Relaxed surfaces of MnGe2Se4 (C2/m)

Miller indices refer to the conventional cell with roughly a = 12.9 Å, b = 3.8 Å, c = 7.9 Å, beta = 104.4°. A slab's termination, or an adsorbate's site, needn't be the most stable one. Unless it was free, the lattice is the bulk crystal's, which may come from another functional.

A (201) slab (24 Ge, 12 Mn and 48 Se atoms), relaxed in r2SCAN+rVV10:
84
Lattice="11.3169 0 0 -2.4135 14.5826 0 0 0 28.4729" pbc="T T F"
Se 9.657 3.473 7.295
Se 9.054 7.118 7.296
Se 8.45 10.764 7.295
Se 7.847 14.41 7.296
Ge 8.456 1.401 8.093
Ge 7.86 5.048 8.097
Ge 7.249 8.692 8.093
Ge 6.653 12.339 8.097
Se 1.281 2.086 9.358
Se 0.685 5.733 9.352
Se 0.074 9.377 9.358
Se -0.522 13.025 9.352
Mn 10.56 3.63 9.689
Mn 9.961 7.259 9.689
Mn 9.353 10.922 9.689
Mn 8.754 14.55 9.689
Se 9.409 1.557 10.487
Se 8.799 5.204 10.502
Se 8.202 8.848 10.487
Se 7.593 12.495 10.502
Se 5.71 0.947 11.378
Se 5.106 4.59 11.377
Se 4.503 8.239 11.378
Se 3.899 11.881 11.377
Ge 1.841 2.178 11.655
Ge 1.243 5.825 11.653
Ge 0.634 9.47 11.655
Ge 0.036 13.116 11.653
Ge 4.171 2.564 12.319
Ge 3.574 6.21 12.322
Ge 2.964 9.855 12.319
Ge 2.367 13.502 12.322
Se 1.105 0.182 12.757
Se 0.5 3.831 12.756
Se -0.102 7.473 12.757
Se -0.707 11.122 12.756
Se 8.062 3.208 13.846
Se 7.443 6.853 13.845
Se 6.855 10.5 13.846
Se 6.236 14.144 13.845
Mn 6.493 1.087 14.237
Mn 5.897 4.709 14.236
Mn 5.287 8.379 14.237
Mn 4.691 12.001 14.236
Se 4.329 2.588 14.627
Se 3.741 6.235 14.628
Se 3.122 9.88 14.627
Se 2.534 13.526 14.628
Se 0.574 1.966 15.717
Se -0.031 5.615 15.716
Se -0.633 9.257 15.717
Se -1.237 12.906 15.716
Ge 8.22 3.233 16.154
Ge 7.61 6.878 16.151
Ge 7.013 10.524 16.154
Ge 6.404 14.169 16.151
Ge 10.55 3.619 16.818
Ge 9.941 7.263 16.82
Ge 9.343 10.91 16.818
Ge 8.735 14.554 16.82
Se 7.285 1.207 17.096
Se 6.681 4.85 17.095
Se 6.078 8.498 17.096
Se 5.474 12.141 17.095
Se 3.591 0.593 17.971
Se 2.982 4.24 17.986
Se 2.385 7.884 17.971
Se 1.775 11.531 17.986
Mn 1.831 2.167 18.783
Mn 1.223 5.829 18.784
Mn 0.624 9.458 18.783
Mn 0.016 13.12 18.784
Se 0.389 0.063 19.121
Se -0.207 3.711 19.115
Se -0.817 7.355 19.121
Se -1.414 11.002 19.115
Ge 4.531 0.749 20.375
Ge 3.935 4.396 20.38
Ge 3.324 8.04 20.375
Ge 2.728 11.687 20.38
Se 2.734 2.324 21.178
Se 2.13 5.97 21.177
Se 1.527 9.615 21.178
Se 0.923 13.261 21.177

A (100) slab (16 Ge, 8 Mn and 32 Se atoms), relaxed in r2SCAN+rVV10:
56
Lattice="8.7223 0 0 -2.4597 13.3887 0 0 0 23.9826" pbc="T T F"
Se 6.653 0.971 7.103
Se -0.501 4.321 7.103
Se 1.062 7.665 7.103
Se 2.631 11.015 7.103
Se 1.918 1.146 7.429
Se 3.501 4.485 7.423
Se 5.05 7.84 7.429
Se 6.633 11.179 7.423
Ge 7.017 2.842 8.598
Ge -0.152 6.195 8.597
Ge 1.426 9.537 8.598
Ge 2.979 12.889 8.597
Mn 1.58 3.361 8.898
Mn 3.135 6.681 8.897
Mn 4.711 10.055 8.898
Mn -2.456 13.376 8.897
Ge 3.286 0.507 9.168
Ge 4.863 3.848 9.17
Ge 6.417 7.202 9.168
Ge -0.728 10.543 9.17
Se -0.356 2.212 10.361
Se 1.193 5.567 10.368
Se 2.775 8.906 10.361
Se 4.324 12.261 10.368
Se 3.651 2.377 10.665
Se 5.214 5.722 10.665
Se 6.782 9.072 10.665
Se -0.377 12.417 10.665
Se 6.149 3.242 13.318
Se -1.01 6.587 13.317
Se 0.558 9.936 13.318
Se 2.122 13.281 13.317
Se 8.588 0.058 13.622
Se 1.449 3.397 13.614
Se 2.997 6.752 13.622
Se 4.58 10.091 13.614
Ge 4.946 1.762 14.814
Ge 6.5 5.116 14.812
Ge -0.645 8.457 14.814
Ge 0.909 11.81 14.812
Mn 8.228 2.283 15.085
Mn 1.061 5.603 15.085
Mn 2.637 8.977 15.085
Mn 4.192 12.298 15.085
Ge 2.793 2.769 15.385
Ge 4.347 6.122 15.385
Ge 5.924 9.464 15.385
Ge -1.244 12.816 15.385
Se 6.314 1.124 16.553
Se 7.862 4.479 16.56
Se 0.723 7.818 16.553
Se 2.271 11.174 16.56
Se 1.579 1.299 16.88
Se 3.142 4.643 16.88
Se 4.71 7.993 16.88
Se 6.273 11.337 16.88

A (40-1) slab (32 Ge, 16 Mn and 64 Se atoms), relaxed in r2SCAN+rVV10:
112
Lattice="14.781 0 0 1.8465 15.6616 0 0 0 27.3441" pbc="T T F"
Se 3.7 7.922 7.388
Se 7.396 7.914 7.404
Se 11.091 7.922 7.388
Se 14.786 7.914 7.404
Ge 3.702 5.432 8.043
Ge 7.397 5.426 8.04
Ge 11.093 5.432 8.043
Ge 14.788 5.426 8.04
Se 1.854 11.464 8.154
Se 5.546 11.463 8.154
Se 9.245 11.464 8.154
Se 12.936 11.463 8.154
Mn 1.863 8.165 9.057
Mn 5.539 8.164 9.056
Mn 9.253 8.165 9.057
Mn 12.93 8.164 9.056
Ge 7.395 11.173 9.645
Ge 14.785 11.173 9.645
Se 1.854 5.7 9.741
Se 5.55 5.699 9.742
Se 9.245 5.7 9.741
Se 12.94 5.699 9.742
Ge 3.7 11.174 9.652
Ge 11.09 11.174 9.652
Se 7.394 15.096 10.24
Se 14.784 15.096 10.24
Se 3.698 15.106 10.254
Se 11.089 15.106 10.254
Se 3.7 9.014 10.643
Se 7.395 9.014 10.631
Se 11.09 9.014 10.643
Se 14.786 9.014 10.631
Ge 3.698 13.031 11.249
Ge 7.394 13.024 11.246
Ge 11.089 13.031 11.249
Ge 14.785 13.024 11.246
Se 3.697 2.824 11.388
Se 7.39 2.825 11.387
Se 11.088 2.824 11.388
Se 14.781 2.825 11.387
Mn 3.712 0.034 12.083
Mn 7.379 0.033 12.081
Mn 11.103 0.034 12.083
Mn 14.77 0.033 12.081
Se 1.849 12.817 12.798
Se 5.548 12.821 12.798
Se 9.24 12.817 12.798
Se 12.938 12.821 12.798
Ge 1.848 2.638 12.941
Ge 9.239 2.638 12.941
Ge 5.544 2.652 12.944
Ge 12.935 2.652 12.944
Se 1.845 6.691 13.393
Se 5.542 6.708 13.407
Se 9.236 6.691 13.393
Se 12.932 6.708 13.407
Se 1.849 0.555 13.937
Se 9.239 0.555 13.937
Se 5.545 0.571 13.951
Se 12.936 0.571 13.951
Ge 1.846 4.61 14.4
Ge 5.542 4.624 14.404
Ge 9.237 4.61 14.4
Ge 12.932 4.624 14.404
Se 3.689 10.103 14.546
Se 7.388 10.107 14.546
Se 11.079 10.103 14.546
Se 14.778 10.107 14.546
Mn 3.678 7.228 15.261
Mn 7.402 7.229 15.263
Mn 11.068 7.228 15.261
Mn 14.792 7.229 15.263
Se 3.693 4.438 15.957
Se 7.39 4.437 15.957
Se 11.084 4.438 15.957
Se 14.781 4.437 15.957
Ge 1.843 9.9 16.098
Ge 5.539 9.893 16.095
Ge 9.233 9.9 16.098
Ge 12.929 9.893 16.095
Se 1.841 13.909 16.713
Se 5.537 13.91 16.701
Se 9.232 13.909 16.713
Se 12.927 13.91 16.701
Se 1.843 7.828 17.105
Se 5.539 7.818 17.09
Se 9.233 7.828 17.105
Se 12.929 7.818 17.09
Se 1.84 1.563 17.602
Se 5.536 1.562 17.603
Se 9.231 1.563 17.602
Se 12.926 1.562 17.603
Ge 5.537 11.75 17.693
Ge 12.927 11.75 17.693
Ge 1.842 11.751 17.699
Ge 9.232 11.751 17.699
Mn 3.697 14.76 18.288
Mn 7.374 14.759 18.287
Mn 11.088 14.76 18.288
Mn 14.765 14.759 18.287
Se 3.691 11.461 19.19
Se 7.382 11.46 19.19
Se 11.082 11.461 19.19
Se 14.773 11.46 19.19
Ge 3.688 1.83 19.301
Ge 7.384 1.836 19.304
Ge 11.079 1.83 19.301
Ge 14.774 1.836 19.304
Se 1.841 15.01 19.94
Se 9.232 15.01 19.94
Se 5.536 15.002 19.956
Se 12.927 15.002 19.956

A (20-1) slab (24 Ge, 12 Mn and 48 Se atoms), relaxed in r2SCAN+rVV10:
84
Lattice="10.5332 0 0 2.7562 12.5696 0 0 0 29.0596" pbc="T T F"
Ge 7.631 0.371 7.004
Ge 5.679 3.513 6.998
Ge 3.742 6.656 7.004
Ge 12.323 9.798 6.998
Se 9.791 1.71 7.394
Se 7.834 4.846 7.403
Se 5.902 7.995 7.394
Se 3.945 11.13 7.403
Se 6.296 1.72 8.67
Se 4.351 4.862 8.674
Se 2.407 8.005 8.67
Se 10.996 11.147 8.674
Mn 8.456 3.046 9.022
Mn 6.502 6.204 9.023
Mn 4.567 9.331 9.022
Mn 13.146 12.489 9.023
Se 2.738 1.694 9.44
Se 11.335 4.838 9.448
Se 9.383 7.979 9.44
Se 7.447 11.123 9.448
Ge 1.037 2.811 10.695
Ge 9.626 5.957 10.689
Ge 7.682 9.096 10.695
Ge 5.737 12.241 10.689
Se 9.549 1.562 10.815
Se 7.609 4.706 10.806
Se 5.661 7.847 10.815
Se 3.721 10.991 10.806
Se 5.938 1.5 12.592
Se 3.997 4.643 12.606
Se 2.049 7.785 12.592
Se 10.642 10.928 12.606
Ge 3.984 0.292 12.832
Ge 2.044 3.435 12.836
Ge 10.628 6.577 12.832
Ge 8.689 9.72 12.836
Se 2.42 1.495 14.239
Se 11.004 4.637 14.234
Se 9.065 7.78 14.239
Se 7.116 10.922 14.234
Mn 4.878 3.004 14.533
Mn 2.921 6.167 14.527
Mn 11.522 9.289 14.533
Mn 9.566 12.452 14.527
Se 9.267 1.392 14.82
Se 7.328 4.534 14.826
Se 5.379 7.677 14.82
Se 3.439 10.819 14.826
Ge 7.704 2.595 16.228
Ge 5.755 5.737 16.223
Ge 3.815 8.879 16.228
Ge 12.399 12.021 16.223
Se 5.75 1.386 16.467
Se 3.801 4.528 16.453
Se 1.861 7.671 16.467
Se 10.446 10.813 16.453
Se 2.138 1.325 18.245
Se 8.783 7.609 18.245
Se 10.723 4.465 18.254
Se 6.835 10.75 18.254
Ge 0.117 0.075 18.365
Ge 8.706 3.215 18.37
Ge 6.762 6.36 18.365
Ge 4.818 9.5 18.37
Se 8.949 1.192 19.62
Se 6.997 4.333 19.612
Se 5.061 7.477 19.62
Se 3.109 10.618 19.612
Mn 1.297 2.968 20.037
Mn 9.877 6.126 20.038
Mn 7.942 9.252 20.037
Mn 5.988 12.41 20.038
Se 5.392 1.167 20.39
Se 3.447 4.309 20.386
Se 12.036 7.451 20.39
Se 10.092 10.594 20.386
Se 1.897 1.176 21.666
Se 10.499 4.326 21.656
Se 8.541 7.461 21.666
Se 6.61 10.611 21.656
Ge 4.057 2.515 22.056
Ge 2.12 5.658 22.061
Ge 10.702 8.8 22.056
Ge 8.765 11.943 22.061

A (001) slab (16 Ge, 8 Mn and 32 Se atoms), relaxed in r2SCAN+rVV10 with the first 24 atoms held:
56
Lattice="8.4115 0 0 -1.3295 11.1171 0 0 0 27.4955" pbc="T T F"
Se 5.893 0.248 10.8
Se 3.467 3.035 10.785
Se 1.023 5.807 10.8
Se 7.008 8.594 10.785
Se 0.915 0.803 12.507
Se 6.892 3.579 12.511
Se 4.456 6.362 12.507
Se 2.022 9.137 12.511
Ge 4.499 3.942 12.641
Ge -0.371 9.5 12.641
Ge 6.933 1.16 12.652
Ge 2.063 6.718 12.652
Ge 3.699 3.242 14.843
Ge 7.24 8.8 14.843
Ge 6.133 0.46 14.855
Ge 1.263 6.018 14.855
Se 3.74 0.823 14.985
Se 1.306 3.598 14.988
Se 7.281 6.381 14.985
Se 4.847 9.157 14.988
Se 7.166 1.366 16.71
Se 4.739 4.153 16.696
Se 2.295 6.925 16.71
Se -0.131 9.712 16.696
Ge 4.766 4.169 6.745
Ge -0.104 9.727 6.745
Ge 7.2 1.394 6.753
Ge 2.329 6.953 6.753
Se 4.781 1.727 7.409
Se 2.349 4.511 7.405
Se -0.09 7.286 7.409
Se 5.89 10.07 7.405
Se 8.127 2.205 9.015
Se 5.678 4.971 9.01
Se 3.257 7.763 9.015
Se 0.808 10.53 9.01
Mn 5.736 2.551 9.641
Mn 3.285 5.347 9.639
Mn 0.866 8.11 9.641
Mn 6.826 10.905 9.639
Mn 4.896 1.85 17.854
Mn 2.476 4.613 17.856
Mn 0.026 7.409 17.854
Mn 6.018 10.172 17.856
Se 2.505 2.197 18.481
Se 0.084 4.989 18.485
Se 6.046 7.755 18.481
Se 3.625 10.547 18.485
Se 5.851 2.674 20.087
Se 3.413 5.449 20.09
Se 0.981 8.233 20.087
Se 6.954 11.007 20.09
Ge 5.866 0.233 20.75
Ge 3.433 3.007 20.743
Ge 0.996 5.791 20.75
Ge 6.974 8.566 20.743

A (10-1) slab (32 Ge, 16 Mn and 64 Se atoms), relaxed in r2SCAN+rVV10 with the first 32 atoms held:
112
Lattice="14.781 0 0 -0.0013 13.3453 0 0 0 30.1377" pbc="T T F"
Mn 0.014 3.013 13.244
Mn 3.681 3.013 13.242
Mn 7.404 3.013 13.244
Mn 11.071 3.013 13.242
Ge 0 9.885 14.444
Ge 7.39 9.885 14.444
Ge 3.694 9.889 14.454
Ge 11.085 9.889 14.454
Se 0.001 5.514 14.673
Se 3.693 5.515 14.676
Se 7.391 5.514 14.673
Se 11.083 5.515 14.676
Se 1.846 2.122 14.98
Se 5.541 2.122 14.961
Se 9.237 2.122 14.98
Se 12.932 2.122 14.961
Se 0 12.083 15.158
Se 3.695 12.083 15.176
Se 7.391 12.083 15.158
Se 11.086 12.083 15.176
Se 1.845 8.691 15.465
Se 5.544 8.69 15.462
Se 9.236 8.691 15.465
Se 12.935 8.69 15.462
Ge 1.846 4.32 15.694
Ge 5.543 4.316 15.683
Ge 9.237 4.32 15.694
Ge 12.933 4.316 15.683
Mn 1.832 11.192 16.894
Mn 5.556 11.192 16.896
Mn 9.223 11.192 16.894
Mn 12.946 11.192 16.896
Ge 3.688 6.386 7.027
Ge 7.384 6.381 7.022
Ge 11.079 6.386 7.027
Ge 14.774 6.381 7.022
Se 3.688 8.696 8.175
Se 7.384 8.679 8.177
Se 11.079 8.696 8.175
Se 14.774 8.679 8.177
Se 1.841 5.451 8.47
Se 5.535 5.45 8.472
Se 9.232 5.451 8.47
Se 12.926 5.45 8.472
Mn 1.85 7.761 9.573
Mn 5.528 7.763 9.573
Mn 9.241 7.761 9.573
Mn 12.919 7.763 9.573
Ge 1.847 1.78 10.495
Ge 5.54 1.765 10.5
Ge 9.238 1.78 10.495
Ge 12.931 1.765 10.5
Se 1.845 10.948 11.198
Se 5.538 10.949 11.202
Se 9.235 10.948 11.198
Se 12.929 10.949 11.202
Se 3.69 7.391 11.322
Se 7.385 7.395 11.31
Se 11.08 7.391 11.322
Se 14.776 7.395 11.31
Se 5.541 3.935 11.849
Se 12.932 3.935 11.849
Se 1.845 3.965 11.836
Se 9.236 3.965 11.836
Se 0.003 0.765 11.882
Se 3.69 0.761 11.884
Se 7.393 0.765 11.882
Se 11.081 0.761 11.884
Ge 3.691 9.666 12.012
Ge 7.388 9.666 12.003
Ge 11.081 9.666 12.012
Ge 14.778 9.666 12.003
Ge 1.849 4.539 18.134
Ge 5.546 4.54 18.126
Ge 9.24 4.539 18.134
Ge 12.936 4.54 18.126
Se 1.845 0.095 18.256
Se 5.548 0.099 18.254
Se 9.235 0.095 18.256
Se 12.938 0.099 18.254
Se 0.001 10.24 18.302
Se 7.391 10.24 18.302
Se 3.696 10.27 18.289
Se 11.086 10.27 18.289
Se 1.852 6.81 18.827
Se 5.547 6.815 18.816
Se 9.242 6.81 18.827
Se 12.938 6.815 18.816
Se 0.001 3.257 18.94
Se 3.699 3.257 18.936
Se 7.392 3.257 18.94
Se 11.089 3.257 18.936
Ge -0.001 12.425 19.643
Ge 3.696 12.44 19.638
Ge 7.39 12.425 19.643
Ge 11.087 12.44 19.638
Mn 3.709 6.442 20.564
Mn 7.386 6.444 20.565
Mn 11.099 6.442 20.564
Mn 14.777 6.444 20.565
Se 0.005 8.754 21.668
Se 3.702 8.755 21.666
Se 7.395 8.754 21.668
Se 11.092 8.755 21.666
Se 1.853 5.526 21.961
Se 5.548 5.509 21.963
Se 9.243 5.526 21.961
Se 12.939 5.509 21.963
Ge 1.853 7.824 23.116
Ge 5.548 7.819 23.11
Ge 9.243 7.824 23.116
Ge 12.939 7.819 23.11
